Relaxed surfaces of TiVO4 (I-4)

Miller indices refer to the conventional cell with roughly a = 6.4 Å, c = 11.8 Å. A slab's termination, or an adsorbate's site, needn't be the most stable one. Unless it was free, the lattice is the bulk crystal's, which may come from another functional.

A (100) slab with O added as an adsorbate (49 O, 12 Ti and 12 V atoms, net moment 10 μB), relaxed in r2SCAN+U with the first 24 atoms held:
73
Lattice="6.424 0 0 0 11.8504 0 0 0 23.7356" pbc="T T F"
O 1.603 6.587 5.973
O 1.604 9.776 6.039
O 1.601 0.657 6.133
O 1.6 3.796 6.097
V 1.605 5.333 7.015
V 1.605 11.084 7.035
O 3.594 2.198 7.146
O 6.033 2.198 7.147
O 3.564 8.212 7.128
O 6.07 8.219 7.135
Ti 1.602 2.344 7.213
O 3.547 5.138 7.173
O 6.073 5.144 7.164
O 3.584 11.136 7.215
O 6.046 11.135 7.219
V 4.814 6.669 7.433
Ti 4.814 3.719 7.512
Ti 1.603 8.191 7.461
Ti 4.816 9.619 7.499
V 4.814 0.749 7.572
O 1.601 6.6 8.454
O 1.6 3.586 8.632
O 1.607 9.657 8.557
O 1.604 0.728 8.672
O 4.813 0.753 9.286
O 4.815 3.672 9.309
O 4.813 6.639 9.29
O 4.814 9.61 9.313
V 1.604 0.677 10.38
Ti 1.6 3.637 10.516
V 4.812 5.138 10.52
O 0.329 8.084 10.534
O 2.877 8.084 10.534
Ti 4.814 8.147 10.535
O 0.264 5.173 10.573
O 2.942 5.172 10.574
O 0.344 11.076 10.615
O 2.862 11.076 10.616
O 0.343 2.188 10.654
O 2.862 2.191 10.654
Ti 1.604 9.635 10.736
V 4.816 11.127 10.675
Ti 4.814 2.091 10.819
V 1.602 6.636 10.807
O 4.814 3.693 11.879
O 4.815 6.64 11.893
O 4.813 9.538 11.904
O 4.814 0.73 11.95
O 1.602 6.626 12.493
O 1.602 3.737 12.626
O 1.603 9.499 12.581
O 1.603 0.665 12.717
V 4.814 6.658 13.622
Ti 1.603 2.241 13.729
Ti 4.815 3.667 13.716
Ti 4.809 9.656 13.708
O 3.544 2.309 14.049
O 6.083 2.309 14.048
O 3.582 5.208 13.977
O 6.044 5.208 13.979
O 3.597 8.097 14.046
O 6.032 8.097 14.046
Ti 1.599 8.257 14.032
O 3.533 11.027 14.02
O 6.096 11.028 14.018
V 1.604 5.144 14.161
V 1.596 11.237 14.16
V 4.813 0.731 14.404
O 1.602 6.572 15.064
O 1.602 9.694 15.115
O 1.598 0.648 15.186
O 1.602 3.846 15.156
O 4.815 0.708 15.972

A (100) slab with O added as an adsorbate (49 O, 12 Ti and 12 V atoms, net moment 10 μB), relaxed in r2SCAN+U with the first 24 atoms held:
73
Lattice="6.424 0 0 0 11.8504 0 0 0 23.7356" pbc="T T F"
O 1.603 6.587 5.973
O 1.604 9.776 6.039
O 1.601 0.657 6.133
O 1.6 3.796 6.097
V 1.605 5.333 7.015
V 1.605 11.084 7.035
O 3.594 2.198 7.146
O 6.033 2.198 7.147
O 3.564 8.212 7.128
O 6.07 8.219 7.135
Ti 1.602 2.344 7.213
O 3.547 5.138 7.173
O 6.073 5.144 7.164
O 3.584 11.136 7.215
O 6.046 11.135 7.219
V 4.814 6.669 7.433
Ti 4.814 3.719 7.512
Ti 1.603 8.191 7.461
Ti 4.816 9.619 7.499
V 4.814 0.749 7.572
O 1.601 6.6 8.454
O 1.6 3.586 8.632
O 1.607 9.657 8.557
O 1.604 0.728 8.672
O 4.818 0.74 9.29
O 4.817 3.639 9.296
O 4.815 6.698 9.273
O 4.815 9.621 9.316
V 1.625 0.737 10.382
Ti 1.6 3.722 10.497
O 0.337 8.121 10.546
Ti 4.868 8.127 10.508
O 0.338 5.17 10.582
O 2.868 5.168 10.581
V 4.815 5.187 10.554
O 2.882 8.122 10.551
O 0.276 11.099 10.584
O 2.919 11.098 10.586
O 0.344 2.175 10.664
O 2.869 2.176 10.658
Ti 1.682 9.608 10.718
V 4.881 11.145 10.701
Ti 4.824 2.177 10.779
V 1.61 6.622 10.831
O 4.81 0.707 11.875
O 4.815 3.694 11.908
O 4.817 6.691 11.913
O 4.816 9.63 11.875
O 1.604 6.669 12.522
O 1.603 3.751 12.649
O 1.605 9.545 12.553
O 1.601 0.675 12.714
V 4.816 6.694 13.637
Ti 1.604 2.27 13.733
Ti 4.815 3.687 13.732
Ti 4.811 9.701 13.706
O 3.583 5.234 13.987
O 6.047 5.233 13.987
O 3.599 8.147 14.035
O 6.032 8.146 14.036
Ti 1.601 8.276 14.019
O 3.541 11.063 14.027
O 6.089 11.063 14.027
O 3.548 2.318 14.064
O 6.082 2.319 14.063
V 1.604 5.17 14.173
V 1.6 11.269 14.155
V 4.814 0.757 14.448
O 1.603 6.608 15.069
O 1.603 9.722 15.095
O 1.602 0.668 15.192
O 1.604 3.87 15.166
O 4.814 0.724 16.014

A (100) slab with O added as an adsorbate (49 O, 12 Ti and 12 V atoms, net moment 10 μB), relaxed in r2SCAN+U with the first 24 atoms held:
73
Lattice="6.424 0 0 0 11.8504 0 0 0 23.7356" pbc="T T F"
O 1.603 6.587 5.973
O 1.604 9.776 6.039
O 1.601 0.657 6.133
O 1.6 3.796 6.097
V 1.605 5.333 7.015
V 1.605 11.084 7.035
O 3.594 2.198 7.146
O 6.033 2.198 7.147
O 3.564 8.212 7.128
O 6.07 8.219 7.135
Ti 1.602 2.344 7.213
O 3.547 5.138 7.173
O 6.073 5.144 7.164
O 3.584 11.136 7.215
O 6.046 11.135 7.219
V 4.814 6.669 7.433
Ti 4.814 3.719 7.512
Ti 1.603 8.191 7.461
Ti 4.816 9.619 7.499
V 4.814 0.749 7.572
O 1.601 6.6 8.454
O 1.6 3.586 8.632
O 1.607 9.657 8.557
O 1.604 0.728 8.672
O 4.814 0.746 9.286
O 4.817 3.658 9.296
O 4.816 6.688 9.28
O 4.815 9.616 9.324
V 1.604 0.704 10.374
Ti 1.601 3.691 10.479
Ti 4.816 8.136 10.505
O 0.341 5.16 10.619
O 2.865 5.159 10.617
V 4.814 5.174 10.551
O 0.326 8.095 10.577
O 2.883 8.094 10.577
O 0.346 11.078 10.626
O 2.862 11.078 10.628
O 0.342 2.179 10.673
O 2.866 2.18 10.673
Ti 1.604 9.647 10.699
V 4.816 11.145 10.691
Ti 4.815 2.114 10.79
V 1.604 6.616 10.863
O 4.817 0.739 11.942
O 4.817 3.68 11.932
O 4.817 9.563 11.948
O 4.816 6.656 11.952
O 1.606 6.652 12.577
O 1.604 9.527 12.602
O 1.604 3.714 12.693
O 1.605 0.655 12.781
Ti 4.821 3.689 13.715
V 4.818 6.668 13.655
Ti 4.815 9.639 13.712
Ti 1.604 2.257 13.763
O 3.587 5.186 14.011
O 6.047 5.186 14.011
Ti 1.605 8.278 13.985
O 3.583 2.214 14.076
O 6.05 2.214 14.075
O 3.599 8.139 14.072
O 6.036 8.139 14.073
O 3.589 11.144 14.069
O 6.048 11.142 14.072
V 1.609 5.152 14.202
V 1.596 11.272 14.205
V 4.81 0.738 14.411
O 1.605 6.572 15.097
O 1.608 9.739 15.111
O 1.605 3.824 15.185
O 1.603 0.654 15.264
O 4.815 0.747 15.971

A (100) slab with O2H added as an adsorbate (1 H, 50 O, 12 Ti and 12 V atoms, net moment 11 μB), relaxed in r2SCAN+U with the first 24 atoms held:
75
Lattice="6.424 0 0 0 11.8504 0 0 0 23.7356" pbc="T T F"
O 1.603 6.587 5.973
O 1.604 9.776 6.039
O 1.601 0.657 6.133
O 1.6 3.796 6.097
V 1.605 5.333 7.015
V 1.605 11.084 7.035
O 3.594 2.198 7.146
O 6.033 2.198 7.147
O 3.564 8.212 7.128
O 6.07 8.219 7.135
Ti 1.602 2.344 7.213
O 3.547 5.138 7.173
O 6.073 5.144 7.164
O 3.584 11.136 7.215
O 6.046 11.135 7.219
V 4.814 6.669 7.433
Ti 4.814 3.719 7.512
Ti 1.603 8.191 7.461
Ti 4.816 9.619 7.499
V 4.814 0.749 7.572
O 1.601 6.6 8.454
O 1.6 3.586 8.632
O 1.607 9.657 8.557
O 1.604 0.728 8.672
O 4.814 0.752 9.296
O 4.816 3.635 9.302
O 4.816 6.687 9.272
O 4.814 9.632 9.318
V 1.602 0.705 10.382
Ti 1.6 3.714 10.486
V 4.813 5.195 10.547
O 0.327 8.098 10.548
O 2.879 8.097 10.546
Ti 4.817 8.146 10.505
O 0.34 5.167 10.591
O 2.865 5.167 10.588
O 0.337 11.087 10.624
O 2.869 11.087 10.624
O 0.326 2.181 10.665
O 2.88 2.183 10.664
Ti 4.812 2.17 10.749
Ti 1.605 9.64 10.698
V 4.815 11.144 10.694
V 1.603 6.627 10.838
O 4.815 3.703 11.901
O 4.816 6.676 11.933
O 4.814 9.548 11.911
O 4.812 0.759 12.016
O 1.605 6.662 12.551
O 1.606 9.503 12.574
O 1.608 0.698 12.697
O 1.606 3.748 12.655
V 4.817 6.686 13.642
Ti 1.608 2.257 13.708
Ti 4.822 3.726 13.703
Ti 4.811 9.65 13.697
O 3.541 11.073 13.914
O 6.093 11.079 13.901
V 4.815 0.757 13.992
O 3.574 2.292 14.037
O 6.063 2.292 14.033
O 3.584 5.217 14.001
O 6.051 5.218 13.998
Ti 1.603 8.26 13.983
O 3.594 8.127 14.072
O 6.038 8.129 14.073
V 1.6 11.241 14.133
V 1.608 5.159 14.181
O 1.605 6.581 15.088
O 1.599 9.745 15.088
O 1.601 0.643 15.175
O 1.605 3.84 15.165
O 4.817 0.531 15.799
O 4.801 11.071 16.308
H 4.872 11.243 17.257

A (100) slab with O2H added as an adsorbate (1 H, 50 O, 12 Ti and 12 V atoms, net moment 11 μB), relaxed in r2SCAN+U with the first 24 atoms held:
75
Lattice="6.424 0 0 0 11.8504 0 0 0 23.7356" pbc="T T F"
O 1.603 6.587 5.973
O 1.604 9.776 6.039
O 1.601 0.657 6.133
O 1.6 3.796 6.097
V 1.605 5.333 7.015
V 1.605 11.084 7.035
O 3.594 2.198 7.146
O 6.033 2.198 7.147
O 3.564 8.212 7.128
O 6.07 8.219 7.135
Ti 1.602 2.344 7.213
O 3.547 5.138 7.173
O 6.073 5.144 7.164
O 3.584 11.136 7.215
O 6.046 11.135 7.219
V 4.814 6.669 7.433
Ti 4.814 3.719 7.512
Ti 1.603 8.191 7.461
Ti 4.816 9.619 7.499
V 4.814 0.749 7.572
O 1.601 6.6 8.454
O 1.6 3.586 8.632
O 1.607 9.657 8.557
O 1.604 0.728 8.672
O 4.815 0.75 9.299
O 4.814 3.632 9.298
O 4.814 6.686 9.268
O 4.814 9.635 9.32
V 1.602 0.703 10.382
Ti 1.592 3.708 10.48
V 4.813 5.182 10.537
O 2.878 8.097 10.542
Ti 4.82 8.138 10.49
O 0.34 5.171 10.576
O 2.864 5.16 10.595
O 0.324 8.103 10.554
O 0.339 11.077 10.621
O 2.872 11.087 10.625
O 0.329 2.176 10.663
O 2.877 2.18 10.677
Ti 1.614 9.643 10.692
V 4.821 11.152 10.712
Ti 4.81 2.133 10.781
V 1.604 6.624 10.83
O 4.843 3.699 11.89
O 4.813 6.666 11.925
O 4.793 9.543 11.904
O 4.834 0.748 12.048
O 1.601 6.665 12.543
O 1.621 9.52 12.584
O 1.579 0.668 12.679
O 1.553 3.752 12.65
V 4.813 6.668 13.633
Ti 1.589 2.24 13.671
Ti 4.807 3.709 13.686
Ti 4.785 9.623 13.676
O 3.534 2.286 13.893
O 6.101 11.037 13.9
O 3.572 5.198 13.981
O 6.04 5.21 13.999
Ti 1.59 8.238 13.976
O 3.543 11.071 13.975
V 4.804 0.744 14.137
O 6.031 2.278 14.084
O 3.59 8.112 14.068
O 6.034 8.12 14.055
V 1.561 11.204 14.109
V 1.595 5.136 14.174
O 1.598 6.565 15.076
O 1.603 9.722 15.086
O 1.623 0.632 15.153
O 1.61 3.815 15.154
O 5.203 0.198 15.838
O 4.186 1.155 16.123
H 3.354 0.636 16.194

A (100) slab with O2H added as an adsorbate (1 H, 50 O, 12 Ti and 12 V atoms, net moment 11 μB), relaxed in r2SCAN+U with the first 24 atoms held:
75
Lattice="6.424 0 0 0 11.8504 0 0 0 23.7356" pbc="T T F"
O 1.603 6.587 5.973
O 1.604 9.776 6.039
O 1.601 0.657 6.133
O 1.6 3.796 6.097
V 1.605 5.333 7.015
V 1.605 11.084 7.035
O 3.594 2.198 7.146
O 6.033 2.198 7.147
O 3.564 8.212 7.128
O 6.07 8.219 7.135
Ti 1.602 2.344 7.213
O 3.547 5.138 7.173
O 6.073 5.144 7.164
O 3.584 11.136 7.215
O 6.046 11.135 7.219
V 4.814 6.669 7.433
Ti 4.814 3.719 7.512
Ti 1.603 8.191 7.461
Ti 4.816 9.619 7.499
V 4.814 0.749 7.572
O 1.601 6.6 8.454
O 1.6 3.586 8.632
O 1.607 9.657 8.557
O 1.604 0.728 8.672
O 4.816 0.743 9.292
O 4.817 3.647 9.298
O 4.817 6.683 9.276
O 4.815 9.623 9.321
V 1.604 0.706 10.385
Ti 1.601 3.705 10.483
O 2.88 8.094 10.543
Ti 4.816 8.14 10.508
O 0.338 5.164 10.597
O 2.865 5.165 10.593
V 4.813 5.187 10.553
O 0.323 8.098 10.551
O 0.339 11.078 10.625
O 2.869 11.081 10.621
O 0.33 2.188 10.656
O 2.877 2.188 10.652
Ti 4.815 2.159 10.745
Ti 1.607 9.641 10.685
V 4.818 11.135 10.698
V 1.602 6.623 10.83
O 4.81 3.688 11.916
O 4.812 6.661 11.945
O 4.803 9.534 11.938
O 4.816 0.767 11.973
O 1.603 6.67 12.544
O 1.613 9.503 12.571
O 1.611 0.706 12.664
O 1.608 3.741 12.678
Ti 1.6 2.226 13.717
Ti 4.814 3.679 13.713
V 4.812 6.652 13.652
Ti 4.821 9.617 13.725
O 6.088 11.103 13.83
O 3.538 11.1 13.895
V 4.812 0.696 14.002
O 6.063 2.246 14.038
O 3.584 5.186 14.01
O 6.04 5.183 14.006
Ti 1.607 8.229 13.966
O 3.568 2.228 14.055
O 3.591 8.117 14.083
O 6.035 8.117 14.071
V 1.604 11.212 14.092
V 1.603 5.122 14.183
O 1.586 0.614 15.142
O 1.598 6.569 15.068
O 1.578 9.736 15.067
O 1.603 3.827 15.188
O 4.941 0.457 15.815
O 4.846 10.927 16.179
H 5.525 10.888 16.868

A (100) slab with O2H added as an adsorbate (1 H, 50 O, 12 Ti and 12 V atoms, net moment 11 μB), relaxed in r2SCAN+U with the first 24 atoms held:
75
Lattice="6.424 0 0 0 11.8504 0 0 0 23.7356" pbc="T T F"
O 1.603 6.587 5.973
O 1.604 9.776 6.039
O 1.601 0.657 6.133
O 1.6 3.796 6.097
V 1.605 5.333 7.015
V 1.605 11.084 7.035
O 3.594 2.198 7.146
O 6.033 2.198 7.147
O 3.564 8.212 7.128
O 6.07 8.219 7.135
Ti 1.602 2.344 7.213
O 3.547 5.138 7.173
O 6.073 5.144 7.164
O 3.584 11.136 7.215
O 6.046 11.135 7.219
V 4.814 6.669 7.433
Ti 4.814 3.719 7.512
Ti 1.603 8.191 7.461
Ti 4.816 9.619 7.499
V 4.814 0.749 7.572
O 1.601 6.6 8.454
O 1.6 3.586 8.632
O 1.607 9.657 8.557
O 1.604 0.728 8.672
O 4.816 0.748 9.295
O 4.817 3.639 9.303
O 4.817 6.685 9.273
O 4.815 9.63 9.316
V 1.604 0.706 10.388
Ti 1.601 3.715 10.486
O 0.327 8.096 10.539
O 2.878 8.092 10.532
Ti 4.816 8.153 10.516
O 2.887 2.191 10.646
O 0.339 5.168 10.59
O 2.865 5.168 10.587
V 4.813 5.201 10.55
O 0.338 11.084 10.622
O 2.872 11.085 10.617
O 0.32 2.188 10.654
Ti 4.814 2.186 10.727
Ti 1.608 9.637 10.685
V 4.818 11.132 10.697
V 1.602 6.629 10.828
O 4.812 3.701 11.907
O 4.814 6.676 11.939
O 4.808 9.536 11.911
O 4.809 0.764 12.011
O 1.602 6.672 12.543
O 1.621 0.739 12.631
O 1.618 9.488 12.559
O 1.607 3.744 12.663
V 4.814 6.686 13.648
Ti 1.608 2.228 13.7
Ti 4.813 3.725 13.709
Ti 4.826 9.669 13.722
O 6.135 11.076 13.748
O 3.515 11.07 13.815
V 4.824 0.76 13.931
O 6.057 2.273 14.045
O 3.582 5.207 14.002
O 6.047 5.206 14.001
Ti 1.611 8.23 13.968
O 3.58 2.269 14.062
O 3.592 8.125 14.077
O 6.036 8.126 14.076
V 1.612 11.205 14.067
V 1.601 5.135 14.182
O 1.589 0.616 15.111
O 1.601 6.574 15.075
O 1.572 9.747 15.068
O 1.602 3.837 15.179
O 4.906 0.254 15.71
O 4.923 10.712 15.994
H 5.813 10.612 16.377

A (100) slab (48 O, 12 Ti and 12 V atoms, net moment 12 μB), relaxed in r2SCAN+U with the first 24 atoms held:
72
Lattice="6.424 0 0 0 11.8504 0 0 0 23.7356" pbc="T T F"
O 1.603 6.587 5.973
O 1.604 9.776 6.039
O 1.601 0.657 6.133
O 1.6 3.796 6.097
V 1.605 5.333 7.015
V 1.605 11.084 7.035
O 3.594 2.198 7.146
O 6.033 2.198 7.147
O 3.564 8.212 7.128
O 6.07 8.219 7.135
Ti 1.602 2.344 7.213
O 3.547 5.138 7.173
O 6.073 5.144 7.164
O 3.584 11.136 7.215
O 6.046 11.135 7.219
V 4.814 6.669 7.433
Ti 4.814 3.719 7.512
Ti 1.603 8.191 7.461
Ti 4.816 9.619 7.499
V 4.814 0.749 7.572
O 1.601 6.6 8.454
O 1.6 3.586 8.632
O 1.607 9.657 8.557
O 1.604 0.728 8.672
O 4.813 0.753 9.287
O 4.815 3.649 9.305
O 4.815 6.691 9.283
O 4.813 9.615 9.318
V 1.602 0.7 10.375
Ti 1.601 3.711 10.497
Ti 4.814 8.14 10.527
O 0.339 5.163 10.602
O 2.865 5.163 10.601
V 4.813 5.201 10.57
O 0.326 8.1 10.571
O 2.879 8.101 10.572
O 0.339 11.089 10.634
O 2.865 11.089 10.638
O 0.326 2.175 10.666
O 2.879 2.175 10.667
Ti 4.814 2.215 10.71
Ti 1.601 9.636 10.741
V 4.813 11.127 10.666
V 1.602 6.625 10.863
O 4.814 3.69 11.919
O 4.813 6.677 11.949
O 4.816 9.576 11.931
O 4.816 0.766 11.955
O 1.602 6.652 12.566
O 1.597 9.511 12.604
O 1.604 3.731 12.68
O 1.598 0.674 12.788
Ti 4.816 3.694 13.737
V 4.814 6.676 13.664
Ti 4.813 9.645 13.724
V 4.813 0.744 13.804
Ti 1.602 2.269 13.776
O 3.583 5.212 14.02
O 6.045 5.212 14.019
Ti 1.601 8.271 14.028
O 3.563 2.289 14.107
O 6.069 2.294 14.105
O 3.593 8.124 14.089
O 6.032 8.123 14.09
O 3.546 11.065 14.063
O 6.073 11.069 14.075
V 1.604 5.162 14.201
V 1.603 11.261 14.224
O 1.601 6.584 15.105
O 1.6 9.721 15.141
O 1.603 3.851 15.198
O 1.604 0.661 15.269
